Relaxed surfaces of KAuTe (P63/mmc)

Miller indices refer to the conventional cell with roughly a = 4.6 Å, c = 9.7 Å. A slab's termination, or an adsorbate's site, needn't be the most stable one. Unless it was free, the lattice is the bulk crystal's, which may come from another functional.

A (0001) slab (4 Au, 4 K and 4 Te atoms), relaxed in RPBE:
12
Lattice="4.8137 0 0 0 8.3376 0 0 0 26.0214" pbc="T T F"
K 0 8.312 8.319
Te 2.407 1.412 10.374
Au 0 2.805 10.367
Te 0 5.549 10.379
Au 2.407 6.928 10.465
K 2.407 4.184 12.983
K 0 8.323 13.039
Te 0 2.757 15.648
Au 0 5.578 15.556
Te 2.407 6.958 15.642
Au 2.407 1.363 15.655
K 2.407 4.194 17.702

A (0001) slab (8 Au, 8 K and 8 Te atoms), relaxed in RPBE with the first 14 atoms held:
24
Lattice="4.8137 8.3376 0 -4.8137 8.3376 0 0 0 26.0214" pbc="T T F"
K 0 8.312 7.069
K 0 16.65 7.069
Au 0 2.805 9.117
Te 0 5.549 9.129
Te -2.407 9.749 9.124
Te 2.407 9.749 9.124
Au 0 11.143 9.117
Te 0 13.886 9.129
Au -2.407 6.928 9.215
Au 2.407 6.928 9.215
K -2.407 4.184 11.733
K 2.407 4.184 11.733
K 0 8.323 11.789
K 0 16.66 11.789
Te -0.14 11.216 14.145
Te -0.052 2.687 14.294
Te -2.908 6.817 14.363
Au -1.876 9.238 14.41
Au 2.278 9.921 14.448
Au 0.309 5.322 14.582
Au -0.642 15.27 15.059
Te 1.652 7.381 15.639
K 2.309 12.574 16.446
K -2.301 12.23 16.519
